Relaxed point defects in NaSiSe2 (C2/m)

Each is one defect in a periodic cell, named by the atoms that it adds and removes. Nearby atoms may have rearranged, and its site needn't be the most stable one. Unless it was free, the lattice is the bulk crystal's, which may come from another functional.

Na in place of one Si atom (Na13Se24Si11, charge +1), relaxed in r2SCAN:
48
Lattice="4.4754 4.177 8.7897 -12.2506 0 0.0549 -1.6499 -8.354 8.8171" pbc="T T T"
Se -2.77 0.125 0.329
Si -0.774 -0.537 1.031
Se -0.393 0.735 3.179
Na -12.086 -2.55 4.153
Se -10.596 0.019 4.159
Se -3.988 0.149 4.255
Se -4.005 -4.105 4.391
Si -1.95 0.229 4.985
Si -7.753 -4.114 5.199
Se -1.373 -1.599 6.291
Na -4.366 -2.045 6.533
Se -1.336 1.896 6.455
Se -7.341 -2.317 6.621
Na 1.838 2.252 6.643
Na -4.253 -6.206 6.73
Se -7.33 -5.873 6.665
Na -4.374 2.238 6.667
Na -10.395 -6.229 6.763
Se -7.359 2.516 6.784
Na -10.269 -2.016 6.882
Si -0.841 0.089 7.865
Si -6.886 -4.088 8.105
Se 1.213 0.099 8.626
Se -4.59 -0.001 8.685
Se -4.809 -4.078 8.843
Se -10.682 -4.091 8.908
Se -10.872 -8.238 8.984
Si -2.537 0.014 9.472
Si -8.613 -4.071 9.688
Se -8.202 1.499 10.295
Na -5.197 2.033 10.759
Se -2.036 -1.734 10.94
Se -2.075 1.8 10.906
Na 1 2.036 10.902
Na -5.176 -6.053 11.019
Na -5.102 -2.022 10.995
Na 1.043 -2 11.022
Se -8.155 -5.832 11.143
Se -8.151 -2.285 11.119
Na -11.124 -6.17 11.175
Si -1.585 0.053 12.371
Si -7.69 -4.046 12.593
Se -5.351 0.011 13.212
Se -5.607 -4.056 13.32
Se 0.776 -4.081 13.295
Si -9.418 -4.052 14.176
Se -9.016 -2.328 15.703
Si -8.514 -4.116 17.14

Na in place of one Si atom (Na13Se24Si11, charge +3), loosely relaxed in r2SCAN:
48
Lattice="4.4754 4.177 8.7897 -12.2506 0 0.0549 -1.6499 -8.354 8.8171" pbc="T T T"
Se -9.483 0.111 0.559
Se -2.677 0.236 0.561
Si -0.797 -0.637 1.234
Se -0.227 0.715 3.126
Se -3.872 0.125 3.935
Se -10.498 -0.134 4.02
Na -12.195 -2.843 4.198
Si -1.923 0.206 4.894
Si -7.726 -4.134 5.198
Se -1.398 -1.591 6.213
Se -1.379 1.906 6.328
Na -4.369 -2.107 6.518
Na -4.283 -6.003 6.611
Se -7.323 -2.325 6.603
Na -4.381 2.137 6.596
Se -7.306 -5.874 6.686
Na 1.786 2.348 6.685
Na -10.358 -6.113 6.772
Se -7.358 2.525 6.808
Na -10.225 -2.092 6.886
Se -13.493 -6.485 6.999
Si -0.859 0.116 7.776
Si -6.868 -4.075 8.11
Se 1.22 0.136 8.48
Se -4.586 -0.019 8.592
Se -4.778 -4.061 8.83
Se -10.659 -4.093 8.954
Si -2.538 0.021 9.406
Si -8.579 -4.052 9.718
Se -8.2 1.413 10.28
Na -5.176 1.74 10.813
Na 0.918 1.889 10.82
Se -2.027 -1.725 10.863
Se -2.111 1.798 10.86
Na -5.077 -2.033 10.992
Na 1.031 -1.985 10.991
Na -5.118 -5.771 11.129
Se -8.135 -5.797 11.205
Se -8.135 -2.261 11.16
Na -11.135 -5.922 11.284
Si -1.599 0.045 12.321
Si -7.709 -4.009 12.643
Se 0.476 0.092 13.106
Se -5.33 -0.038 13.218
Se 0.709 -4.014 13.415
Se -5.662 -4.025 13.47
Si -9.457 -4.006 14.205
Si -8.553 -4.125 17.089

Na in place of one Si atom (Na13Se24Si11, charge -1), relaxed in r2SCAN:
48
Lattice="4.4754 4.177 8.7897 -12.2506 0 0.0549 -1.6499 -8.354 8.8171" pbc="T T T"
Se -2.949 -0.014 0.126
Si -0.962 -0.367 1.082
Na -9.389 -1.953 2.228
Se -0.668 1.041 3.02
Na -11.62 -1.569 4.118
Se -4.108 0.104 4.29
Se -9.322 -0.227 4.684
Si -1.996 0.346 4.804
Si -7.849 -4.096 5.174
Se -1.345 -1.534 6.1
Na 1.975 1.838 6.414
Se -1.365 1.916 6.411
Na -4.353 -2.021 6.505
Se -7.375 -5.886 6.616
Se -7.307 -2.351 6.623
Na -4.333 -6.318 6.707
Na -10.469 -6.201 6.729
Na -4.431 2.234 6.712
Na -10.12 -1.886 6.877
Se -7.395 2.524 6.856
Si -0.906 0.063 7.77
Si -6.856 -4.126 8.075
Se -4.663 0.024 8.732
Se 1.091 0.053 8.676
Se -10.651 -4.056 8.831
Se -4.782 -4.146 8.851
Se -11.005 -8.16 9.027
Si -2.571 -0.013 9.412
Si -8.603 -4.104 9.645
Se -8.268 1.713 10.527
Se -2.017 1.764 10.83
Na -5.169 -6.249 10.949
Se -2.1 -1.751 10.91
Na 1.014 2.005 10.937
Na -5.143 -2.051 11.013
Na 0.99 -2.078 10.994
Se -8.188 -5.868 11.108
Se -8.169 -2.333 11.118
Na -11.121 -6.576 11.591
Si -1.658 0.038 12.357
Si -7.734 -4.11 12.582
Se -5.448 -0.014 13.203
Se 0.393 -0.001 13.18
Se -5.657 -4.115 13.333
Se 0.747 -4.137 13.257
Si -9.462 -4.104 14.176
Se 3.157 -2.324 15.584
Si -8.656 -4.067 17.182

Na in place of one Si atom (Na13Se24Si11, charge -3), relaxed in r2SCAN:
48
Lattice="4.4754 4.177 8.7897 -12.2506 0 0.0549 -1.6499 -8.354 8.8171" pbc="T T T"
Si -0.819 0.03 0.842
Na -3.349 -2.022 2.172
Na -9.595 -1.924 2.415
Na 0.416 0.04 3.719
Se -4.061 -4.191 4.478
Se -9.329 -0.018 4.647
Se -4.237 -0.006 4.556
Si -2.004 -0.013 4.944
Si -7.855 -4.145 5.224
Na -10.429 -1.888 6.549
Se -7.358 -5.942 6.641
Se -1.389 -1.856 6.618
Na 1.926 1.888 6.601
Se -7.347 2.419 6.637
Na -10.439 -6.282 6.673
Na -4.245 -6.29 6.706
Se -7.392 -2.367 6.656
Na -4.353 -2.048 6.682
Se -1.39 1.769 6.666
Na -4.358 2.072 6.701
Si -0.942 -0.06 7.959
Si -6.891 -4.145 8.069
Se -10.92 -8.311 8.827
Se -10.687 -4.157 8.809
Se 1.104 -0.049 8.831
Se -4.843 -4.167 8.874
Se -4.705 0.002 8.938
Si -8.637 -4.173 9.597
Si -2.594 -0.028 9.586
Se -2.057 -6.36 10.713
Se -8.167 2.239 10.731
Na -4.98 -6.388 11.046
Se -8.145 -5.963 11.003
Na 0.95 -2.115 10.971
Se -2.05 1.763 10.993
Se -8.18 -2.395 11.052
Na -5.14 -2.097 11.066
Se -2.109 -1.798 11.069
Na -11.209 -6.438 11.241
Si -7.714 -4.204 12.47
Si -1.638 0.017 12.461
Se -5.647 -4.189 13.246
Se 0.743 -4.155 13.154
Se -5.443 -0.036 13.246
Si -9.452 -4.189 14.016
Se -8.986 -2.372 15.387
Si -8.562 -4.148 16.913
Se -0.073 -4.195 17.544

Na in place of one Si atom (Na13Se24Si11, charge +2, atomic moments summing to 0.6 μB), relaxed in r2SCAN:
48
Lattice="4.4754 4.177 8.7897 -12.2506 0 0.0549 -1.6499 -8.354 8.8171" pbc="T T T"
Se -9.341 0.105 0.358
Se -2.717 0.195 0.427
Si -0.778 -0.585 1.129
Se -0.289 0.711 3.159
Se -10.538 -0.105 4.093
Se -3.921 0.135 4.087
Na -12.2 -2.779 4.179
Se -4.005 -4.088 4.343
Si -1.924 0.215 4.929
Si -7.74 -4.129 5.198
Se -1.376 -1.593 6.251
Se -1.351 1.902 6.382
Na -4.362 -2.066 6.519
Na -4.264 -6.071 6.638
Se -7.332 -2.318 6.603
Na -4.384 2.162 6.601
Se -7.318 -5.869 6.686
Na 1.821 2.309 6.678
Na -10.385 -6.168 6.79
Se -7.352 2.512 6.791
Na -10.251 -2.041 6.873
Se -13.5 -6.503 6.979
Si -0.85 0.11 7.816
Si -6.875 -4.069 8.108
Se -4.593 -0.009 8.631
Se 1.214 0.126 8.557
Se -4.788 -4.06 8.83
Se -10.665 -4.076 8.941
Si -2.542 0.02 9.431
Si -8.59 -4.045 9.71
Se -8.214 1.45 10.281
Na -5.207 1.863 10.799
Se -2.034 -1.731 10.889
Se -2.106 1.796 10.882
Na 0.944 1.974 10.861
Na -5.089 -2.026 10.988
Na 1.035 -1.987 11.007
Na -5.137 -5.892 11.084
Se -8.136 -2.258 11.15
Na -11.123 -6.047 11.24
Se -8.137 -5.796 11.182
Si -1.599 0.045 12.338
Si -7.695 -4.012 12.63
Se -5.34 -0.026 13.216
Se -5.63 -4.031 13.412
Se 0.747 -4.049 13.364
Si -9.432 -4.027 14.202
Si -8.55 -4.14 17.13

Na in place of one Si atom (Na13Se24Si11, charge -2, atomic moments summing to 0.5 μB), loosely relaxed in r2SCAN:
48
Lattice="4.4754 4.177 8.7897 -12.2506 0 0.0549 -1.6499 -8.354 8.8171" pbc="T T T"
Se -2.917 0.003 0.025
Si -0.917 -0.21 1.029
Na -9.474 -1.944 2.264
Na -11.75 -1.399 4.206
Se -4.038 0.076 4.309
Se -4.094 -4.17 4.42
Se -9.37 -0.195 4.712
Si -1.842 0.199 4.684
Si -7.863 -4.092 5.188
Se -1.274 1.755 6.384
Na -4.277 -1.999 6.533
Se -1.269 -1.856 6.467
Na 1.937 1.856 6.494
Se -7.38 -5.893 6.614
Se -7.337 -2.351 6.647
Na -4.349 2.141 6.634
Na -4.31 -6.281 6.697
Na -10.469 -6.206 6.706
Se -7.373 2.515 6.807
Na -10.216 -1.887 6.9
Si -0.885 -0.067 7.809
Si -6.877 -4.132 8.078
Se -10.673 -4.094 8.836
Se -4.664 0.036 8.769
Se 1.102 0.052 8.786
Se -4.813 -4.137 8.868
Se -10.97 -8.189 8.972
Si -2.558 -0.002 9.436
Si -8.626 -4.138 9.641
Se -8.238 1.879 10.565
Na -5.16 -6.284 10.94
Se -2.043 1.776 10.874
Na 1.032 2.088 10.941
Na 0.975 -2.062 10.978
Na -5.144 -2.029 11.026
Se -2.109 -1.747 10.952
Se -8.211 -5.902 11.101
Se -8.18 -2.352 11.095
Se -2.334 -6.996 11.564
Na -11.312 -6.597 11.557
Si -1.666 0.048 12.382
Si -7.739 -4.133 12.552
Se 0.743 -4.13 13.235
Se -5.463 0.003 13.222
Se -5.663 -4.123 13.301
Si -9.463 -4.12 14.137
Se -9.056 -2.319 15.561
Si -8.618 -4.063 17.111

Na in place of one Se atom (Na13Se23Si12, charge +3), relaxed in r2SCAN:
48
Lattice="4.4754 4.177 8.7897 -12.2506 0 0.0549 -1.6499 -8.354 8.8171" pbc="T T T"
Si -0.996 -0.013 0.609
Se -0.549 -1.808 2.127
Si -1.006 -0.002 3.377
Se -3.376 0.001 4.148
Se -9.95 -3.951 4.392
Se -4.044 -4.152 4.455
Na -6.441 -0.038 4.536
Si -7.893 -4.057 5.199
Si -1.561 -0.009 5.539
Na -10.514 -6.166 6.567
Se -7.468 -5.86 6.608
Se -7.393 -2.276 6.648
Se -7.342 2.302 6.638
Na -4.187 -2.344 6.798
Na -10.41 -2.222 6.795
Se -1.188 -1.843 6.778
Se -1.148 1.8 6.801
Na 1.855 2.178 6.799
Na -4.148 2.403 6.859
Si -6.957 -4.129 8.076
Si -0.674 -0.04 8.238
Se -4.486 -0.001 8.638
Se -4.753 -8.339 8.816
Se -10.784 -4.167 8.84
Se 1.428 -0.086 8.839
Se -4.902 -4.153 8.858
Se -11.082 -8.294 8.979
Si -8.719 -4.137 9.614
Si -2.522 -0.016 9.642
Na -5.223 1.894 10.751
Se -2.196 -6.563 10.929
Na -11.352 -6.085 10.879
Na -5.193 -6.064 10.931
Na 0.962 1.88 10.898
Se -8.214 -5.991 11.004
Se -2.081 1.839 11.026
Se -8.282 -2.412 11.111
Na 0.924 -2.171 11.122
Na -5.235 -2.058 11.078
Se -2.173 -1.76 11.114
Si -7.774 -4.222 12.483
Si -1.643 0.046 12.5
Se 0.624 -4.413 13.224
Se -5.716 -4.201 13.281
Si -9.54 -4.284 13.99
Se -9.091 -2.457 15.382
Na 0.056 -2.133 15.368
Si -8.596 -4.184 16.834

Si in place of one Na atom (Na11Se24Si13, charge +1), relaxed in r2SCAN:
48
Lattice="4.4754 4.177 8.7897 -12.2506 0 0.0549 -1.6499 -8.354 8.8171" pbc="T T T"
Si -0.842 0.034 0.767
Se -0.337 -1.71 2.232
Na -3.423 -2.108 2.261
Si 0.144 0.113 3.592
Se -9.962 0.199 4.296
Se -9.932 -4.107 4.447
Se -3.633 0.032 4.368
Se -4.046 -4.214 4.506
Si -7.866 -4.159 5.228
Si -1.584 0.084 5.175
Se -7.445 -5.985 6.633
Na -4.283 -2.091 6.633
Se -1.137 -1.735 6.558
Na -4.256 2.083 6.623
Se -7.42 -2.417 6.725
Na -10.411 -2.119 6.736
Se -1.172 1.831 6.661
Na 1.859 2.079 6.693
Se -7.356 2.371 6.655
Na -4.376 -6.165 6.777
Si -7.015 -4.24 8.119
Si -0.726 0.007 8.062
Se -4.544 0.003 8.785
Se 1.343 -0.007 8.84
Se -10.977 -8.268 8.882
Se -4.568 -8.334 8.854
Se -10.885 -4.249 8.961
Se -4.975 -4.205 8.952
Si -2.489 -0.008 9.593
Si -8.784 -4.23 9.651
Se -1.939 -6.469 10.95
Se -8.262 -2.438 11.047
Na -5.18 -2.041 11.046
Na 0.948 -2.035 11.021
Se -2.021 1.78 11.025
Na -5.066 2.085 10.97
Na -5.114 -6.279 11.062
Se -8.417 -6.036 11.13
Se -2.094 -1.784 11.055
Si -11.232 -6.198 11.229
Si -7.756 -4.201 12.478
Si -1.627 0.003 12.488
Se 0.735 -4.319 13.034
Se -5.692 -4.207 13.224
Si -9.472 -4.239 14.014
Se -9.125 -2.417 15.406
Na -6.028 -2.063 15.406
Si -8.555 -4.157 16.873

Si in place of one Na atom (Na11Se24Si13, charge -1), loosely relaxed in r2SCAN:
48
Lattice="4.4754 4.177 8.7897 -12.2506 0 0.0549 -1.6499 -8.354 8.8171" pbc="T T T"
Se -9.584 0.071 0.233
Si -1.412 0.186 0.867
Se -0.449 -1.744 2.113
Si -0.066 0.19 3.334
Se -3.86 0.055 4.325
Se -10.225 -0.034 4.397
Si -1.746 0.116 4.968
Si -7.844 -4.195 5.195
Se -1.206 -1.719 6.359
Na -4.254 -2.082 6.502
Se -1.254 1.796 6.526
Na 1.872 1.974 6.527
Se -7.34 -2.4 6.603
Se -7.385 -5.947 6.658
Na -10.432 -2.188 6.688
Na -4.358 2.156 6.717
Na -10.508 -6.314 6.846
Se -7.387 2.408 6.756
Si -0.8 -0.024 7.902
Si -6.852 -4.156 8.072
Se 1.168 3.909 8.493
Se -4.586 -0.056 8.743
Se 1.24 -0.092 8.748
Se -4.758 -4.162 8.78
Se -10.596 -4.199 8.943
Si -2.513 -0.052 9.498
Si -8.526 -4.174 9.694
Na 0.982 2.089 10.901
Na -4.913 -6.22 10.996
Na -5.088 -2.101 11.028
Na 1.019 -2.128 10.986
Se -2.071 -1.822 10.964
Se -2.078 1.725 10.953
Na -5.215 2.025 10.959
Se -7.858 -5.91 11.084
Se -8.093 -2.38 11.131
Se -1.312 -6.118 11.211
Si -11.232 -6.459 11.659
Si -1.639 -0.04 12.411
Si -7.546 -4.164 12.563
Se 0.882 -4.258 13.145
Se 0.421 -0.067 13.196
Se -5.431 0 13.211
Se -5.498 -4.095 13.386
Si -9.315 -4.202 14.098
Se -9.093 -2.369 15.485
Na 0.113 -2.197 15.457
Si -8.884 -4.107 17.127

Si in place of one Na atom (Na11Se24Si13, charge +2, atomic moments summing to 0.6 μB), relaxed in r2SCAN:
48
Lattice="4.4754 4.177 8.7897 -12.2506 0 0.0549 -1.6499 -8.354 8.8171" pbc="T T T"
Si -0.826 0.113 0.794
Se -0.277 -1.673 2.175
Si 0.254 0.102 3.575
Se -9.794 0.219 4.11
Se -3.487 0.024 4.325
Se -9.997 -4.065 4.425
Se -4.099 -4.209 4.549
Si -7.926 -4.122 5.208
Si -1.46 0.059 5.185
Na -4.151 1.98 6.502
Se -7.532 -5.957 6.615
Na -4.294 -2.057 6.633
Se -1.1 -1.767 6.572
Se -7.497 -2.385 6.72
Na -10.434 -2.125 6.732
Se -1.058 1.8 6.671
Na -4.446 -6.107 6.813
Na 1.939 2.038 6.799
Se -7.265 2.407 6.783
Si -7.126 -4.216 8.098
Si -0.678 -0.031 8.086
Se -4.508 0.057 8.745
Se -4.547 -8.273 8.889
Se 1.391 -0.086 8.876
Se -11.003 -8.054 9.024
Se -5.106 -4.178 8.972
Se -11.048 -4.361 9.173
Si -2.464 0.002 9.59
Si -8.861 -4.253 9.679
Na -5.025 2.054 10.926
Se -1.812 -6.41 11.002
Na -5.229 -2 11.011
Se -1.993 1.795 11.012
Na -5.089 -6.259 11.055
Si -11.227 -6.248 11.095
Se -8.494 -6.117 11.071
Se -8.334 -2.49 11.094
Na 0.895 -2.016 11.138
Se -2.136 -1.77 11.07
Na 1.105 2.025 11.073
Si -7.804 -4.282 12.47
Si -1.667 0.023 12.492
Se 0.729 -4.467 13
Se -5.736 -4.259 13.194
Si -9.491 -4.325 14.026
Se -9.162 -2.414 15.307
Na -6.078 -2.044 15.278
Si -8.569 -4.033 16.887

Si in place of one Se atom (Na12Se23Si13, charge +2), relaxed in r2SCAN:
48
Lattice="4.4754 4.177 8.7897 -12.2506 0 0.0549 -1.6499 -8.354 8.8171" pbc="T T T"
Si -1.076 -0.188 0.804
Se -9.628 -0.046 0.829
Si -10.385 0.477 3.082
Si -0.079 -0.761 3.464
Se -3.718 -0.211 4.31
Se -4.036 -4.139 4.392
Se -9.897 -4.075 4.481
Si -1.685 -0.402 5.12
Si -7.792 -4.115 5.212
Se -1.044 1.513 6.25
Na -4.158 1.87 6.345
Na -10.331 -6.085 6.607
Se -7.296 -2.342 6.643
Na -4.278 -2.197 6.607
Na -4.243 -6.066 6.737
Se -7.334 -5.89 6.661
Na -10.326 -2.1 6.726
Se -1.215 -2.013 6.727
Na 1.868 2.295 6.739
Se -7.197 2.433 6.739
Se -13.292 -6.54 6.974
Si -0.705 -0.069 7.936
Si -6.847 -4.121 8.104
Se -4.49 -0.051 8.58
Se 1.374 0.043 8.673
Se -10.615 -4.024 8.815
Se -4.757 -8.226 8.915
Se -4.799 -4.158 8.922
Si -2.467 0.012 9.473
Si -8.567 -4.057 9.668
Se 3.761 1.918 10.634
Na -5.338 1.477 10.78
Se -2.017 -1.754 10.936
Se -2.171 1.783 10.949
Na 0.784 2.024 10.886
Na 1.113 -1.829 11.016
Na -5.253 -6.213 11.136
Na -11.225 -5.322 11.144
Se -8.101 -2.283 11.123
Na -5.022 -2.142 11.086
Se -8.243 -5.823 11.168
Se -2.015 -6.933 11.25
Si -1.622 0.022 12.398
Si -7.674 -4.053 12.58
Se -5.607 -4.137 13.362
Se 0.793 -3.958 13.505
Si -9.348 -4.045 14.204
Si -8.66 -4.225 17.096

Si in place of one Se atom (Na12Se23Si13, charge +4), relaxed in r2SCAN:
48
Lattice="4.4754 4.177 8.7897 -12.2506 0 0.0549 -1.6499 -8.354 8.8171" pbc="T T T"
Si -1.752 0.072 2.131
Si 0.14 -0.318 3.413
Se -3.421 -0.191 3.635
Se -10.091 0.173 3.985
Se -9.826 -4.016 4.459
Se -3.967 -3.954 4.475
Si -1.547 -0.347 5.061
Si -7.767 -4.006 5.284
Na 1.572 1.917 6.244
Se -1.391 1.562 6.276
Na -10.27 -5.986 6.646
Se -1.405 -1.985 6.602
Se -7.316 -5.82 6.695
Na -4.292 -5.826 6.672
Na -10.393 -2.193 6.682
Se -7.38 -2.279 6.807
Se -7.637 2.21 6.79
Se -13.347 -6.413 6.858
Na -4.411 -2.17 6.924
Na -4.335 2.257 6.93
Si -0.857 -0.075 7.921
Si -6.969 -4.097 8.222
Si -12.542 -7.786 8.435
Se 1.281 -0.011 8.466
Se -4.081 -8.274 8.78
Se -4.587 0.084 8.822
Si -8.117 3.235 8.752
Se -4.893 -4.125 9.036
Se -10.768 -4.036 8.978
Se -10.537 -8.018 9.072
Si -2.507 0.052 9.583
Si -8.711 -4.087 9.797
Na 0.916 1.533 10.743
Se -8.14 1.993 10.747
Se -1.963 1.879 10.925
Na -4.866 2.052 11.045
Na 0.99 -2.002 11.115
Se -2.026 -1.653 11.081
Na -5.137 -1.961 11.172
Se -8.35 -5.88 11.289
Na -11.338 -5.713 11.267
Na -5.436 -5.697 11.283
Se -8.254 -2.346 11.306
Si -1.572 0.166 12.488
Si -7.86 -4.124 12.738
Se -5.827 -4.16 13.601
Se 0.57 -3.939 13.629
Si -9.587 -4.101 14.327

Si in place of one Se atom (Na12Se23Si13, charge +1, atomic moments summing to 0.3 μB), relaxed in r2SCAN:
48
Lattice="4.4754 4.177 8.7897 -12.2506 0 0.0549 -1.6499 -8.354 8.8171" pbc="T T T"
Si -0.668 -0.172 0.866
Si -0.113 -0.742 3.756
Si -10.348 0.332 3.968
Se -9.924 -3.982 4.4
Se -3.911 -0.124 4.395
Si -7.85 -4.054 5.182
Si -1.88 -0.336 5.188
Se -1.184 1.553 6.355
Na -10.441 -6.159 6.616
Se -7.414 -5.839 6.628
Se -7.386 -2.274 6.615
Na -4.392 -2.119 6.627
Na -4.216 2.112 6.564
Na -4.296 -6.205 6.652
Na -10.461 -2.106 6.732
Se -7.288 2.37 6.671
Se -1.378 -1.983 6.783
Na 1.861 2.254 6.79
Si -0.808 -0.061 7.993
Si -6.912 -4.063 8.057
Se -4.589 0.036 8.71
Se 1.272 0.015 8.735
Se -10.697 -4.068 8.829
Se -4.856 -4.105 8.843
Se -10.825 -8.317 8.863
Se -4.389 -8.176 9.032
Si -2.545 0.045 9.538
Si -8.627 -4.056 9.621
Na -11.047 -6.036 10.814
Se -8.218 1.969 10.834
Na -5.105 2.006 10.808
Se -8.12 -5.874 11.009
Na -5.167 -1.997 11.01
Na 0.959 -2.046 11.042
Se -2.12 -1.729 10.994
Se -2.071 1.831 10.963
Na 0.948 2.07 10.952
Na -5.085 -6.162 11.128
Se -8.215 -2.313 11.113
Se -1.661 -6.978 11.434
Si -1.635 0.054 12.42
Si -7.701 -4.126 12.498
Se 0.748 -4.245 13.238
Se 0.425 -0.006 13.211
Se -5.63 -4.097 13.267
Si -9.432 -4.197 14.061
Se -8.994 -2.423 15.527
Si -8.419 -4.205 16.91

Se in place of one Na atom (Na11Se25Si12, charge +1), relaxed in r2SCAN:
48
Lattice="4.4754 4.177 8.7897 -12.2506 0 0.0549 -1.6499 -8.354 8.8171" pbc="T T T"
Si -1.132 -0.008 0.685
Se -0.531 -1.78 2.093
Si -0.111 0.065 3.447
Se -10.183 0.233 4.085
Se -3.792 -0.041 4.398
Se -9.93 -4.087 4.478
Si -1.713 -0.013 5.134
Si -7.851 -4.142 5.239
Se -1.193 -1.8 6.545
Na -4.207 2.03 6.543
Na -4.295 -2.085 6.622
Se -1.179 1.754 6.56
Na 1.874 2.023 6.562
Na -10.474 -6.206 6.689
Na -4.388 -6.19 6.728
Se -7.42 -5.926 6.686
Se -7.398 -2.368 6.692
Na -10.422 -2.096 6.662
Se -7.233 2.387 6.728
Si -0.744 -0.031 8.004
Si -6.889 -4.154 8.108
Se 1.319 4.083 8.632
Se 1.336 -0.079 8.765
Se -4.545 0.063 8.773
Se -4.813 -4.125 8.851
Se -11.176 -8.111 9.081
Se -10.668 -4.394 9.22
Si -2.485 0.007 9.568
Si -8.491 -4.228 9.794
Se -2.374 -6.557 10.892
Na -5.122 -6.267 11.029
Na -5.069 -2.021 11.036
Se -2.069 -1.781 11.015
Se -2.046 1.779 11.02
Na 0.949 2.031 11.003
Na -5.15 2.06 10.969
Se -11.251 -6.247 11.089
Se -7.87 -5.976 11.147
Na 1.042 -2.037 11.051
Se -8.065 -2.394 11.163
Si -7.461 -4.181 12.548
Si -1.633 -0.009 12.468
Se 0.925 -4.417 12.965
Se 0.426 -0.067 13.266
Se -5.441 -4.089 13.397
Si -9.28 -4.292 13.976
Se -9.15 -2.415 15.347
Si -8.734 -4.088 16.922

Se in place of one Na atom (Na11Se25Si12, charge +3), relaxed in r2SCAN:
48
Lattice="4.4754 4.177 8.7897 -12.2506 0 0.0549 -1.6499 -8.354 8.8171" pbc="T T T"
Si -0.8 0.025 0.802
Se -12.495 -1.757 2.221
Si 0.263 -0.015 3.605
Se -9.765 0.139 4.125
Se -3.442 -0.006 4.275
Se -10.006 -4.045 4.43
Se -4.106 -4.236 4.564
Si -7.927 -4.111 5.204
Si -1.449 -0.005 5.206
Na -4.126 1.913 6.432
Se -7.548 -5.942 6.627
Na -4.3 -2.094 6.641
Se -1.118 -1.819 6.597
Se -1.034 1.755 6.649
Se -7.491 -2.364 6.705
Na -10.443 -2.161 6.738
Na -4.47 -6.101 6.842
Na 1.96 1.983 6.825
Se -7.22 2.401 6.777
Si -7.126 -4.189 8.081
Si -0.668 -0.065 8.089
Se -4.495 0.058 8.72
Se -4.519 -8.298 8.924
Se 1.409 -0.131 8.865
Se -10.975 -8.084 8.997
Se -5.127 -4.179 8.998
Se -11.058 -4.318 9.15
Si -2.458 -0.006 9.586
Si -8.856 -4.189 9.659
Na -4.994 1.993 10.909
Se -1.778 -6.487 11.044
Na -5.105 -6.27 11.043
Se -8.487 -6.075 11.047
Na -5.234 -1.96 10.996
Se -1.981 1.786 11.004
Se -11.248 -6.288 11.076
Se -8.358 -2.441 11.099
Se -2.153 -1.776 11.073
Na 1.102 1.937 11.091
Na 0.866 -2.002 11.154
Si -7.817 -4.221 12.466
Si -1.668 0.015 12.49
Se 0.712 -4.462 13.078
Se -5.749 -4.263 13.165
Si -9.477 -4.319 14.049
Na -6.071 -2.023 15.246
Se -9.172 -2.412 15.333
Si -8.567 -4.046 16.878

Se in place of one Na atom (Na11Se25Si12, charge -1), loosely relaxed in r2SCAN:
48
Lattice="4.4754 4.177 8.7897 -12.2506 0 0.0549 -1.6499 -8.354 8.8171" pbc="T T T"
Si -0.819 0.154 0.613
Na -3.471 -2.011 2.14
Se -0.374 -1.647 2.066
Na -9.607 -2 2.236
Se -8.134 1.349 3.077
Si 0.04 0.114 3.544
Se -3.775 0.012 4.327
Se -4.008 -4.136 4.398
Se -9.858 -4.092 4.495
Se -10.247 -0.011 4.624
Si -1.71 0.038 5.104
Si -7.789 -4.061 5.255
Se -1.245 -1.766 6.526
Na -4.273 -2.069 6.61
Se -1.36 1.776 6.625
Na -4.472 1.965 6.575
Se -7.291 -5.798 6.717
Se -7.309 -2.262 6.664
Se -7.564 2.182 6.658
Na 1.648 2.168 6.723
Na -10.406 -2.082 6.773
Na -10.286 -6.294 6.89
Si -0.865 -0.022 8.033
Si -6.862 -4.01 8.17
Se -4.923 4.003 8.66
Se -4.593 -8.183 8.808
Se -4.67 -0.048 8.838
Se -10.646 -4.109 8.88
Se -4.789 -4.045 8.934
Se 1.175 0.014 8.864
Si -2.605 -0.038 9.589
Si -8.619 -4.144 9.725
Se -7.924 -6.146 10.576
Se -1.906 -6.478 10.909
Se -2.094 1.79 10.96
Na -5.011 -6.132 11.132
Na 0.865 -2.271 11.073
Se -2.15 -1.766 11.092
Na -5.272 -2.088 11.207
Se -8.38 -2.385 11.3
Si -1.613 0.059 12.453
Si -8.04 -3.72 13.184
Se 0.442 -4.266 13.308
Si -9.826 -5.249 13.389
Se -5.876 -4.182 13.397
Se -8.737 -2.428 15.064
Na 0.319 -2.107 15.313
Si -8.583 -4.202 16.597

Se in place of one Na atom (Na11Se25Si12, charge +2, atomic moments summing to 0.7 μB), relaxed in r2SCAN:
48
Lattice="4.4754 4.177 8.7897 -12.2506 0 0.0549 -1.6499 -8.354 8.8171" pbc="T T T"
Si -1.016 0.005 0.755
Se -0.411 -1.798 2.103
Si 0.04 -0.016 3.518
Se -10.01 0.173 4.099
Se -3.633 -0.057 4.363
Se -4.091 -4.26 4.535
Se -9.98 -4.048 4.452
Si -7.902 -4.111 5.221
Si -1.587 -0.064 5.187
Na -4.131 1.992 6.488
Na -10.531 -6.169 6.583
Na -4.295 -2.104 6.646
Se -1.161 -1.848 6.607
Se -1.083 1.717 6.593
Se -7.507 -5.902 6.677
Se -7.436 -2.338 6.678
Na -10.436 -2.171 6.748
Na 1.934 1.984 6.703
Na -4.46 -6.174 6.788
Se -7.204 2.399 6.776
Si -7 -4.128 8.093
Si -0.696 -0.068 8.059
Se -4.508 0.073 8.736
Se 1.378 -0.126 8.835
Se 1.416 4.123 8.757
Se -4.955 -4.138 8.921
Se -11.103 -8.092 9.067
Se -10.826 -4.35 9.193
Si -2.466 0.001 9.581
Si -8.645 -4.176 9.742
Na -5.074 2.022 10.931
Se -2.195 -6.555 11.007
Na -5.129 -6.276 11.049
Na -5.156 -1.966 11.009
Se -2.12 -1.783 11.048
Se -2.011 1.78 11.02
Se -11.253 -6.293 11.092
Se -8.065 -5.99 11.082
Na 0.948 -2.052 11.127
Na 1.025 1.957 11.063
Se -8.193 -2.395 11.165
Si -7.589 -4.195 12.512
Si -1.66 -0.004 12.485
Se 0.85 -4.461 13.028
Se -5.547 -4.133 13.304
Si -9.347 -4.315 14.014
Se -9.168 -2.414 15.34
Si -8.68 -4.055 16.921
